Relaxed structures from a DFT study of Ir substituting for Al at the Σ3 (112)[1-10] symmetric tilt grain boundary in CsCl-type IrAl

They can include metastable forms and reference structures, such as a clean host or a free molecule. Learned potentials proposed many of the starting structures, and made any amorphous part.

A periodic cell (Al79Ir81), relaxed in r2SCAN with the first 24 atoms held:
160
Lattice="8.4672 5.1851 0 -8.4672 5.1851 0 0 0 24.7844" pbc="T T T"
Ir -2.117 1.778 0
Ir 2.117 1.778 0
Al -6.35 4.373 0
Al -2.117 4.373 0
Al 2.117 4.373 0
Al 6.35 4.373 0
Ir -2.117 6.963 0
Ir 2.117 6.963 0
Al 0 0.901 1.334
Al -4.234 6.087 1.334
Al 0 6.087 1.334
Al 4.234 6.087 1.334
Ir -4.233 3.48 1.367
Ir 0 3.48 1.367
Ir 4.233 3.48 1.367
Ir 0 8.665 1.367
Al 0 0.901 23.45
Ir -4.233 3.48 23.418
Ir 0 3.48 23.418
Ir 4.233 3.48 23.418
Al -4.234 6.087 23.45
Al 0 6.087 23.45
Al 4.234 6.087 23.45
Ir 0 8.665 23.418
Al -2.117 2.6 2.491
Al 2.116 2.601 2.493
Ir -6.352 5.2 2.52
Ir -2.118 5.201 2.518
Ir 2.116 5.2 2.52
Ir 6.349 5.202 2.518
Al -2.117 7.787 2.49
Al 2.117 7.786 2.493
Al -4.236 4.331 3.741
Al 0 4.33 3.741
Al 4.231 4.332 3.743
Al 0 9.517 3.743
Ir -0.001 1.735 3.773
Ir -4.236 6.92 3.769
Ir 0.001 6.92 3.769
Ir 4.233 6.92 3.773
Ir -2.118 3.459 4.966
Ir 2.114 3.459 4.972
Al -6.353 6.05 4.964
Al 2.118 6.05 4.963
Al 6.35 6.049 4.963
Al -2.117 6.051 4.95
Ir 2.117 8.645 4.972
Ir -2.118 8.654 4.958
Al -0.003 2.589 6.198
Al 4.23 2.593 6.184
Ir -8.465 5.184 6.188
Ir -4.237 5.181 6.18
Ir 0.002 5.181 6.179
Ir 4.229 5.183 6.189
Al 0.002 7.779 6.184
Al 4.235 7.774 6.197
Ir -2.118 1.715 7.403
Ir 2.115 1.721 7.409
Al -6.342 4.317 7.428
Al -2.117 4.309 7.398
Al 2.106 4.316 7.43
Al 6.35 4.313 7.414
Ir -2.117 6.921 7.357
Ir 2.118 6.906 7.407
Al 0.015 0.842 8.649
Ir -4.23 3.437 8.612
Ir -0.006 3.438 8.612
Ir 4.22 3.444 8.597
Al -4.247 6.039 8.622
Al 0.015 6.041 8.62
Al 4.216 6.024 8.648
Ir 0.015 8.634 8.595
Ir -2.116 5.248 9.733
Ir 6.35 5.144 9.84
Al -2.12 2.578 9.879
Al 2.124 2.563 9.928
Ir 2.077 5.148 9.869
Ir -6.312 5.151 9.869
Al 2.113 7.75 9.924
Al -2.12 7.788 9.862
Ir 0.015 1.668 11.009
Al 4.19 4.261 11.05
Ir 4.208 6.841 11.01
Ir -4.187 6.891 11.015
Ir -0.046 6.908 11.002
Al 0.042 9.452 11.048
Al -4.114 4.278 11.086
Al -0.127 4.279 11.088
Ir -2.157 2.962 12.385
Ir 1.98 3.429 12.392
Ir -2.065 5.65 12.397
Al 6.356 5.758 12.394
Al -6.336 6.008 12.393
Al 2.095 6.007 12.393
Ir -2.123 8.451 12.39
Ir 2.235 8.617 12.392
Al -4.111 4.278 13.699
Al -0.129 4.282 13.697
Al 4.191 4.262 13.736
Al 0.042 9.455 13.739
Ir 0.015 1.672 13.776
Ir 4.209 6.843 13.774
Ir -4.183 6.891 13.774
Ir -0.045 6.912 13.785
Al -2.12 2.583 14.9
Al 2.125 2.566 14.857
Ir 6.35 5.148 14.945
Ir -6.311 5.153 14.916
Ir 2.076 5.151 14.915
Al -2.119 7.794 14.924
Al 2.114 7.753 14.862
Ir -2.117 5.254 15.056
Al 0.015 0.846 16.136
Al 4.217 6.027 16.137
Ir -4.229 3.44 16.173
Ir -0.006 3.441 16.172
Ir 4.22 3.447 16.188
Al -4.248 6.042 16.166
Al 0.016 6.044 16.167
Ir 0.015 8.637 16.191
Ir -2.118 1.717 17.381
Ir 2.115 1.724 17.377
Al -6.341 4.32 17.357
Al -2.116 4.312 17.387
Al 2.107 4.318 17.355
Al 6.351 4.315 17.372
Ir -2.117 6.923 17.43
Ir 2.119 6.908 17.378
Ir 0.003 0.001 18.596
Al -4.231 2.591 18.588
Al -0.003 2.591 18.587
Al 4.23 2.595 18.601
Ir -4.237 5.183 18.606
Ir 0.003 5.183 18.606
Ir 4.23 5.184 18.596
Al 0.003 7.781 18.601
Ir -2.117 3.461 19.819
Ir 2.115 3.461 19.813
Al -6.353 6.051 19.821
Al -2.117 6.052 19.835
Al 2.118 6.051 19.821
Al 6.35 6.05 19.821
Ir 2.118 8.646 19.813
Ir -2.118 8.656 19.827
Ir 0 1.736 21.011
Al -4.235 4.331 21.044
Al 0.001 4.331 21.044
Al 4.232 4.333 21.042
Ir -4.236 6.921 21.016
Ir 0.002 6.921 21.016
Ir 4.234 6.921 21.011
Al 0.001 9.518 21.042
Al -2.116 2.6 22.293
Al 2.116 2.601 22.292
Ir -6.351 5.201 22.264
Ir -2.117 5.201 22.267
Ir 2.117 5.2 22.265
Ir 6.35 5.202 22.267
Al -2.117 7.787 22.294
Al 2.117 7.786 22.292

A periodic cell (Al79Ir81), relaxed in r2SCAN with the first 24 atoms held:
160
Lattice="8.4672 5.1851 0 -8.4672 5.1851 0 0 0 24.7844" pbc="T T T"
Ir -2.117 1.778 0
Ir 2.117 1.778 0
Al -6.35 4.373 0
Al -2.117 4.373 0
Al 2.117 4.373 0
Al 6.35 4.373 0
Ir -2.117 6.963 0
Ir 2.117 6.963 0
Al 0 0.901 1.334
Al -4.234 6.087 1.334
Al 0 6.087 1.334
Al 4.234 6.087 1.334
Ir -4.233 3.48 1.367
Ir 0 3.48 1.367
Ir 4.233 3.48 1.367
Ir 0 8.665 1.367
Al 0 0.901 23.45
Ir -4.233 3.48 23.418
Ir 0 3.48 23.418
Ir 4.233 3.48 23.418
Al -4.234 6.087 23.45
Al 0 6.087 23.45
Al 4.234 6.087 23.45
Ir 0 8.665 23.418
Al -2.117 2.598 2.492
Al 2.118 2.595 2.494
Ir -6.351 5.195 2.52
Ir -2.117 5.198 2.526
Ir 2.116 5.196 2.52
Ir 6.349 5.197 2.518
Al -2.117 7.78 2.497
Al 2.115 7.78 2.495
Al -4.236 4.324 3.745
Al 0 4.324 3.745
Al 4.233 4.321 3.745
Al -0.002 9.507 3.745
Ir -0.002 1.727 3.769
Ir -4.233 6.91 3.776
Ir -0.002 6.91 3.776
Ir 4.233 6.912 3.769
Ir 2.118 3.444 4.972
Ir -2.119 3.454 4.965
Al -6.355 6.034 4.961
Al -2.118 6.046 4.992
Al 2.119 6.033 4.962
Al 6.349 6.04 4.965
Ir -2.118 8.638 4.973
Ir 2.112 8.628 4.973
Al -0.002 2.575 6.187
Ir -4.246 5.161 6.189
Ir 0.01 5.162 6.19
Ir 4.238 5.168 6.183
Al -4.228 7.756 6.198
Al -0.009 7.755 6.2
Al 4.233 7.759 6.187
Ir -0.007 10.353 6.183
Ir -2.118 1.73 7.388
Ir 2.103 1.692 7.4
Al -6.363 4.294 7.431
Al -2.117 4.306 7.421
Al 2.127 4.294 7.431
Al 6.349 4.283 7.442
Ir -2.119 6.883 7.441
Ir 2.127 6.877 7.401
Al -0.001 0.827 8.634
Ir -4.242 3.418 8.604
Ir 0.006 3.42 8.604
Ir 4.216 3.403 8.594
Al -4.245 5.999 8.63
Al 0.008 6.001 8.635
Al 4.235 6.009 8.635
Ir 0.014 8.591 8.596
Ir 6.355 5.23 9.801
Al 2.092 2.544 9.881
Al -2.117 2.588 9.9
Ir -6.418 5.106 9.876
Ir -2.122 5.122 9.862
Ir 2.183 5.108 9.877
Al 2.142 7.728 9.883
Ir -2.119 7.805 10.149
Ir -0.012 1.689 11.035
Ir -4.355 6.77 10.981
Ir 0.12 6.779 10.987
Ir 4.248 6.868 11.034
Al -4.259 4.238 11.053
Al 0.023 4.245 11.051
Al 4.327 4.176 11.062
Al -0.091 9.368 11.063
Al -2.118 6.109 12.329
Ir -2.119 3.426 12.406
Ir 2.126 3.386 12.396
Al -6.363 5.968 12.394
Al 2.132 5.968 12.393
Al 6.351 6.038 12.408
Ir 2.102 8.571 12.398
Ir -2.113 8.736 12.628
Al -4.235 4.317 13.716
Al 0.006 4.315 13.716
Al 4.23 4.321 13.742
Al 0.008 9.507 13.743
Ir 0.009 1.73 13.768
Ir -4.224 6.913 13.764
Ir -0.004 6.912 13.765
Ir 4.229 6.915 13.768
Al -2.114 2.609 14.894
Al 2.127 2.591 14.887
Ir -6.355 5.173 14.919
Ir -2.114 5.191 14.909
Ir 2.126 5.173 14.919
Al -2.115 7.784 14.929
Al 2.111 7.776 14.888
Ir 6.352 5.218 14.98
Al 0.002 0.874 16.149
Al -4.231 6.055 16.13
Al 0.003 6.054 16.132
Al 4.236 6.059 16.149
Ir -4.235 3.468 16.172
Ir 0.006 3.468 16.172
Ir 4.235 3.464 16.189
Ir 0.003 8.649 16.189
Ir -2.115 1.75 17.39
Ir 2.118 1.733 17.373
Al -6.349 4.331 17.362
Al -2.115 4.336 17.352
Al 2.118 4.331 17.362
Al 6.352 4.338 17.374
Ir -2.115 6.918 17.38
Ir 2.119 6.919 17.374
Ir 0.003 0.012 18.599
Al -4.232 2.606 18.591
Al 0.001 2.606 18.591
Al 4.234 2.602 18.594
Ir -4.233 5.196 18.591
Ir 0.002 5.196 18.591
Ir 4.233 5.197 18.6
Al 0.001 7.787 18.594
Ir -2.117 3.474 19.813
Ir 2.117 3.469 19.81
Al -6.349 6.058 19.82
Al -2.116 6.057 19.822
Al 2.117 6.058 19.821
Al 6.351 6.062 19.823
Ir -2.116 8.655 19.814
Ir 2.118 8.653 19.81
Ir 0.001 1.743 21.011
Al -4.233 4.338 21.04
Al 0 4.338 21.04
Al 4.233 4.337 21.042
Ir -4.234 6.926 21.01
Ir 0.001 6.926 21.01
Ir 4.233 6.928 21.012
Al 0 9.523 21.042
Al -2.116 2.606 22.29
Al 2.117 2.604 22.292
Ir -6.35 5.204 22.262
Ir -2.117 5.205 22.264
Ir 2.117 5.204 22.263
Ir 6.351 5.205 22.264
Al -2.117 7.79 22.293
Al 2.117 7.789 22.292

A periodic cell (Al79Ir81), relaxed in r2SCAN with the first 24 atoms held:
160
Lattice="8.4672 5.1851 0 -8.4672 5.1851 0 0 0 24.7844" pbc="T T T"
Ir -2.117 1.778 0
Ir 2.117 1.778 0
Al -6.35 4.373 0
Al -2.117 4.373 0
Al 2.117 4.373 0
Al 6.35 4.373 0
Ir -2.117 6.963 0
Ir 2.117 6.963 0
Al 0 0.901 1.334
Al -4.234 6.087 1.334
Al 0 6.087 1.334
Al 4.234 6.087 1.334
Ir -4.233 3.48 1.367
Ir 0 3.48 1.367
Ir 4.233 3.48 1.367
Ir 0 8.665 1.367
Al 0 0.901 23.45
Ir -4.233 3.48 23.418
Ir 0 3.48 23.418
Ir 4.233 3.48 23.418
Al -4.234 6.087 23.45
Al 0 6.087 23.45
Al 4.234 6.087 23.45
Ir 0 8.665 23.418
Al -2.117 2.612 2.494
Al 2.117 2.61 2.495
Ir -6.352 5.211 2.52
Ir -2.118 5.212 2.52
Ir 2.115 5.21 2.519
Ir 6.35 5.21 2.519
Al -2.119 7.795 2.495
Al 2.116 7.796 2.493
Al -0.001 4.348 3.744
Al 4.232 4.347 3.742
Al -4.235 4.353 3.744
Al -0.003 9.533 3.745
Ir 0.001 1.751 3.772
Ir -4.235 6.941 3.778
Ir -0.003 6.937 3.772
Ir 4.232 6.939 3.768
Ir -2.118 3.491 4.962
Ir 2.117 3.483 4.974
Al -6.35 6.077 4.972
Al -2.12 6.077 4.973
Al 2.114 6.075 4.958
Al 6.35 6.075 4.959
Ir -2.12 8.669 4.974
Ir 2.114 8.675 4.963
Ir -0.003 0.025 6.188
Al -4.235 2.63 6.188
Al 0.004 2.622 6.192
Al 4.232 2.627 6.224
Ir -4.235 5.222 6.188
Ir 0 5.211 6.188
Ir 4.232 5.22 6.176
Al -0.006 7.807 6.193
Ir -2.109 1.773 7.377
Ir 2.106 1.753 7.419
Al -6.357 4.355 7.422
Al -2.113 4.356 7.422
Al 2.123 4.351 7.421
Al 6.341 4.35 7.421
Ir -2.109 6.938 7.42
Ir 2.107 6.957 7.376
Ir -4.234 3.514 8.585
Ir 0.008 3.479 8.61
Ir 4.232 3.492 8.609
Al 4.233 6.075 8.609
Ir -0.012 8.663 8.611
Al -0.011 0.886 8.65
Al -4.235 6.09 8.651
Al 0.011 6.071 8.651
Ir 2.146 5.245 9.804
Ir 6.321 5.247 9.803
Al -2.105 2.637 9.875
Al 2.145 2.668 9.944
Ir -6.366 5.201 9.861
Ir -2.104 5.206 9.862
Al 2.103 7.82 9.876
Al -2.154 7.856 9.955
Ir 4.233 7.002 10.917
Ir -0.016 1.728 11.027
Ir -4.244 6.914 11.015
Ir 0.013 6.911 11.027
Al -4.234 4.325 11.055
Al 0.025 4.319 11.058
Al -0.027 9.503 11.058
Ir 4.238 4.395 11.457
Ir -2.106 3.378 12.397
Al -6.345 5.941 12.394
Al -2.125 5.945 12.394
Al 2.175 5.905 12.351
Al 6.292 5.907 12.351
Ir 2.098 8.56 12.397
Ir 1.964 3.279 12.481
Ir -1.958 8.466 12.491
Al -4.232 4.218 13.723
Al -0.015 4.232 13.732
Ir 4.235 6.836 13.716
Al 0.017 9.418 13.733
Ir -0.033 1.636 13.757
Al 4.237 4.186 13.78
Ir -4.232 6.807 13.778
Ir 0.037 6.82 13.758
Al -2.121 2.519 14.877
Al 2.107 2.513 14.897
Ir -6.358 5.102 14.933
Ir -2.107 5.103 14.933
Ir 2.123 5.108 14.929
Ir 6.347 5.111 14.931
Al -2.104 7.697 14.899
Al 2.124 7.703 14.877
Al -0.006 0.799 16.139
Al -4.232 5.98 16.139
Al 0.009 5.984 16.138
Al 4.235 5.983 16.124
Ir -4.233 3.386 16.166
Ir 0 3.39 16.181
Ir 4.235 3.392 16.188
Ir 0.001 8.576 16.182
Ir -2.12 1.682 17.379
Ir 2.117 1.676 17.378
Al -6.351 4.273 17.36
Al -2.114 4.273 17.36
Al 2.118 4.275 17.359
Al 6.35 4.276 17.36
Ir -2.116 6.861 17.379
Ir 2.121 6.866 17.378
Al -0.001 2.554 18.591
Ir -4.234 5.144 18.588
Ir 0.002 5.148 18.593
Ir 4.234 5.149 18.595
Al -4.233 7.739 18.595
Al 0.002 7.739 18.591
Al 4.234 7.739 18.589
Ir -0.001 10.333 18.593
Ir -2.117 3.434 19.812
Ir 2.116 3.431 19.811
Al -6.351 6.021 19.82
Al -2.116 6.02 19.82
Al 2.118 6.022 19.819
Al 6.35 6.022 19.819
Ir -2.117 8.617 19.811
Ir 2.117 8.618 19.811
Ir -0.001 1.715 21.01
Al -4.234 4.311 21.039
Al 0 4.312 21.039
Al 4.233 4.312 21.038
Ir -4.234 6.899 21.009
Ir 0.001 6.9 21.01
Ir 4.234 6.901 21.011
Al 0 9.497 21.039
Al -2.116 2.59 22.291
Al 2.116 2.59 22.291
Ir -6.35 5.19 22.262
Ir -2.117 5.191 22.263
Ir 2.117 5.19 22.262
Ir 6.35 5.189 22.262
Al -2.116 7.775 22.291
Al 2.117 7.775 22.291

A slab (Al79Ir81), relaxed in r2SCAN with the first 24 atoms held:
160
Lattice="8.4672 5.1851 0 -8.4672 5.1851 0 0 0 36.31" pbc="T T F"
Al -0.002 0.932 17.431
Ir -4.236 3.514 17.407
Ir -0.002 3.514 17.407
Ir 4.231 3.514 17.407
Al -4.236 6.117 17.431
Al -0.002 6.117 17.431
Al 4.231 6.117 17.431
Ir -0.002 8.699 17.407
Ir -2.119 1.817 18.763
Ir 2.114 1.817 18.763
Al -6.353 4.407 18.77
Al -2.119 4.407 18.77
Al 2.114 4.407 18.77
Al 6.348 4.407 18.77
Ir -2.119 7.002 18.763
Ir 2.114 7.002 18.763
Al -0.002 0.924 20.101
Ir -4.236 3.503 20.126
Ir -0.002 3.503 20.126
Ir 4.231 3.503 20.126
Al -4.236 6.109 20.101
Al -0.002 6.109 20.101
Al 4.231 6.109 20.101
Ir -0.002 8.688 20.126
Al -6.276 5.914 6.522
Al -2.195 5.915 6.524
Al 2.092 5.93 6.474
Al 6.372 5.931 6.474
Ir -2.059 3.279 6.621
Ir 2.057 8.464 6.627
Ir 2.09 3.347 6.659
Ir -2.098 8.533 6.658
Ir -4.234 4.35 7.293
Al -0.009 4.29 7.536
Al 4.229 4.301 7.472
Al 0.001 9.475 7.532
Ir 4.232 6.821 7.635
Ir 0.008 1.641 7.681
Ir -0.012 6.827 7.68
Ir -4.237 6.894 7.776
Al -2.13 2.576 8.912
Al 2.104 2.577 8.942
Al -2.111 7.762 8.941
Al 2.124 7.759 8.916
Ir -6.36 5.178 8.991
Ir -2.116 5.179 8.994
Ir 2.113 5.171 8.96
Ir 6.347 5.17 8.959
Al -0.006 0.874 10.074
Ir -4.237 3.506 10.134
Al -4.238 6.071 10.114
Al -0.001 6.059 10.075
Al 4.231 6.087 10.05
Ir 0 3.471 10.16
Ir 4.23 3.496 10.154
Ir -0.007 8.656 10.16
Al 2.116 4.338 11.35
Ir -2.115 1.739 11.364
Ir 2.107 1.749 11.392
Al -6.35 4.333 11.355
Al -2.123 4.332 11.356
Al 6.345 4.338 11.35
Ir -2.113 6.934 11.392
Ir 2.108 6.925 11.366
Al -4.237 2.629 12.527
Ir -0.004 0.031 12.589
Al -0.006 2.622 12.56
Al 4.231 2.631 12.553
Ir -4.238 5.222 12.595
Ir -0.003 5.216 12.589
Ir 4.23 5.222 12.579
Al 0 7.808 12.56
Ir -2.122 3.489 13.797
Ir 2.113 3.493 13.804
Al -6.355 6.08 13.809
Al -2.119 6.08 13.808
Al 2.116 6.08 13.8
Al 6.345 6.08 13.8
Ir -2.12 8.679 13.804
Ir 2.115 8.675 13.798
Ir -0.005 1.771 15.001
Al -4.237 4.364 15.021
Al -0.004 4.364 15.019
Al 4.231 4.368 15.016
Ir -4.236 6.958 15
Ir -0.002 6.956 15.001
Ir 4.23 6.959 14.993
Al -0.003 9.549 15.02
Ir -6.353 5.232 16.25
Ir -2.119 5.231 16.25
Ir 2.114 5.232 16.248
Ir 6.347 5.233 16.249
Al -2.12 2.633 16.272
Al 2.115 2.634 16.273
Al -2.12 7.82 16.273
Al 2.115 7.818 16.272
Al -2.119 2.627 21.269
Al 2.114 2.627 21.269
Ir -6.353 5.228 21.278
Ir -2.12 5.228 21.278
Ir 2.114 5.228 21.278
Ir 6.347 5.228 21.278
Al -2.119 7.812 21.269
Al 2.114 7.812 21.269
Ir -0.003 1.754 22.534
Al -4.237 4.35 22.512
Al -0.003 4.35 22.512
Al 4.23 4.35 22.512
Ir -4.237 6.94 22.534
Ir -0.003 6.94 22.534
Ir 4.23 6.939 22.534
Al -0.004 9.536 22.512
Ir -2.121 3.487 23.723
Ir 2.112 3.487 23.723
Al -6.354 6.07 23.748
Al -2.12 6.07 23.748
Al 2.114 6.07 23.748
Al 6.347 6.07 23.748
Ir -2.121 8.672 23.723
Ir 2.112 8.672 23.723
Ir -0.004 0.002 24.944
Ir -4.238 5.187 24.944
Ir -0.004 5.187 24.944
Ir 4.229 5.187 24.944
Al -4.237 2.6 24.966
Al -0.003 2.6 24.966
Al 4.23 2.6 24.966
Al -0.003 7.785 24.966
Ir -2.121 1.742 26.157
Ir 2.113 1.742 26.157
Al -6.354 4.329 26.24
Al -2.12 4.329 26.24
Al 2.113 4.329 26.24
Al 6.347 4.329 26.24
Ir -2.121 6.927 26.157
Ir 2.113 6.927 26.157
Al -0.003 0.839 27.388
Ir -4.237 3.436 27.35
Ir -0.004 3.436 27.35
Ir 4.23 3.436 27.35
Al -4.236 6.024 27.388
Al -0.003 6.024 27.388
Al 4.231 6.024 27.388
Ir -0.004 8.621 27.35
Ir -6.35 5.107 28.639
Ir -2.116 5.107 28.639
Ir 2.117 5.107 28.639
Ir 6.351 5.107 28.639
Al -2.119 2.564 28.804
Al 2.115 2.564 28.803
Al -2.119 7.749 28.803
Al 2.115 7.749 28.804
Ir -0.001 1.634 29.659
Ir -4.234 6.819 29.659
Ir -0.001 6.819 29.659
Ir 4.233 6.819 29.659
Al -4.233 4.23 29.812
Al 0.001 4.23 29.812
Al 4.234 4.23 29.812
Al 0.001 9.415 29.812

A slab (Al79Ir81), relaxed in r2SCAN with the first 24 atoms held:
160
Lattice="8.4672 5.1851 0 -8.4672 5.1851 0 0 0 36.31" pbc="T T F"
Al -0.002 0.932 17.431
Ir -4.236 3.514 17.407
Ir -0.002 3.514 17.407
Ir 4.231 3.514 17.407
Al -4.236 6.117 17.431
Al -0.002 6.117 17.431
Al 4.231 6.117 17.431
Ir -0.002 8.699 17.407
Ir -2.119 1.817 18.763
Ir 2.114 1.817 18.763
Al -6.353 4.407 18.77
Al -2.119 4.407 18.77
Al 2.114 4.407 18.77
Al 6.348 4.407 18.77
Ir -2.119 7.002 18.763
Ir 2.114 7.002 18.763
Al -0.002 0.924 20.101
Ir -4.236 3.503 20.126
Ir -0.002 3.503 20.126
Ir 4.231 3.503 20.126
Al -4.236 6.109 20.101
Al -0.002 6.109 20.101
Al 4.231 6.109 20.101
Ir -0.002 8.688 20.126
Al -6.35 5.966 6.5
Al -2.117 5.966 6.5
Al 2.117 5.966 6.5
Al 6.351 5.965 6.5
Ir -2.118 3.369 6.652
Ir 2.115 3.369 6.652
Ir -2.118 8.555 6.652
Ir 2.116 8.555 6.652
Al -4.236 4.299 7.505
Al -0.003 4.299 7.505
Al 4.231 4.299 7.505
Al -0.003 9.484 7.505
Ir 0 1.657 7.675
Ir -4.234 6.843 7.675
Ir 0 6.843 7.675
Ir 4.233 6.843 7.675
Al -2.12 2.575 8.923
Al 2.114 2.575 8.923
Al -2.12 7.76 8.923
Al 2.114 7.76 8.923
Ir -6.354 5.171 8.963
Ir -2.121 5.171 8.963
Ir 2.113 5.171 8.963
Ir 6.346 5.171 8.963
Al -0.004 0.876 10.071
Al -4.237 6.061 10.071
Al -0.004 6.061 10.071
Al 4.23 6.061 10.071
Ir -4.238 3.475 10.155
Ir -0.004 3.475 10.155
Ir 4.229 3.475 10.155
Ir -0.004 8.66 10.155
Al -6.354 4.333 11.349
Al -2.12 4.333 11.349
Al 2.113 4.333 11.349
Al 6.347 4.333 11.349
Ir -2.121 1.738 11.372
Ir 2.112 1.738 11.372
Ir -2.121 6.923 11.372
Ir 2.112 6.923 11.372
Ir -0.004 0.031 12.587
Al -4.237 2.62 12.553
Al -0.003 2.62 12.553
Al 4.23 2.62 12.553
Ir -4.238 5.216 12.587
Ir -0.004 5.216 12.587
Ir 4.229 5.216 12.587
Al -0.004 7.805 12.553
Ir -2.12 3.487 13.798
Ir 2.113 3.487 13.797
Al -6.354 6.077 13.802
Al -2.12 6.077 13.802
Al 2.113 6.077 13.802
Al 6.347 6.077 13.802
Ir -2.12 8.672 13.798
Ir 2.113 8.672 13.797
Ir -0.003 1.77 14.999
Al -4.237 4.363 15.017
Al -0.003 4.363 15.017
Al 4.23 4.363 15.017
Ir -4.237 6.955 14.999
Ir -0.003 6.955 14.999
Ir 4.23 6.956 14.999
Al -0.003 9.548 15.017
Ir -6.353 5.231 16.248
Ir -2.12 5.231 16.248
Ir 2.114 5.231 16.248
Ir 6.348 5.231 16.248
Al -2.12 2.633 16.272
Al 2.114 2.633 16.271
Al -2.119 7.818 16.271
Al 2.114 7.818 16.271
Al -2.119 2.627 21.271
Al 2.114 2.625 21.267
Ir -6.353 5.225 21.284
Ir -2.12 5.226 21.282
Ir 2.113 5.228 21.276
Ir 6.349 5.228 21.275
Al -2.119 7.81 21.267
Al 2.114 7.812 21.271
Ir -0.002 1.754 22.534
Al -4.237 4.351 22.516
Al -0.005 4.351 22.513
Al 4.23 4.352 22.506
Ir -4.237 6.941 22.534
Ir -0.005 6.939 22.533
Ir 4.231 6.944 22.531
Al -0.001 9.535 22.514
Ir -2.12 3.484 23.73
Ir 2.112 3.487 23.718
Al 2.111 6.072 23.745
Al 6.35 6.072 23.745
Ir -2.12 8.672 23.718
Ir 2.113 8.668 23.731
Al -6.35 6.07 23.754
Al -2.123 6.07 23.753
Ir 0 0.005 24.944
Ir -4.237 5.188 24.949
Ir -0.007 5.189 24.943
Ir 4.23 5.192 24.922
Al -4.237 2.601 24.972
Al 0.003 2.602 24.967
Al 4.23 2.595 24.966
Al -0.009 7.787 24.968
Ir -2.102 1.741 26.161
Ir 2.111 1.738 26.167
Al -6.354 4.327 26.246
Al -2.12 4.328 26.245
Al 2.107 4.327 26.218
Al 6.353 4.327 26.217
Ir -2.117 6.923 26.168
Ir 2.096 6.926 26.161
Ir 4.23 3.467 27.311
Al 0.007 0.837 27.405
Ir -4.236 3.431 27.357
Ir 0.005 3.445 27.35
Al -4.236 6.038 27.409
Al -0.012 6.023 27.403
Al 4.23 6.047 27.351
Ir -0.013 8.632 27.351
Ir -6.331 5.081 28.645
Ir -2.14 5.081 28.644
Ir 2.159 5.109 28.601
Ir 6.302 5.108 28.6
Al -2.125 2.547 28.802
Al 2.182 2.572 28.837
Al 2.117 7.733 28.799
Al -2.187 7.756 28.833
Ir 0.025 1.682 29.651
Ir -4.235 6.647 29.744
Ir 4.227 6.7 29.675
Ir -0.031 6.864 29.651
Al 0.014 4.261 29.795
Al -0.019 9.448 29.793
Al -4.237 4.111 29.871
Ir 4.232 4.074 29.936
